Relaxed crystal structures

Zr8Si (I4/mmm), relaxed in r2SCAN:
{"group": "I4/mmm", "cell": {"a": 9.577, "c": 4.268}, "sites": [["Zr", "8h", 0.3422, 0.3422, 0], ["Zr", "8i", 0.3279, 0, 0], ["Si", "2a", 0, 0, 0]]}
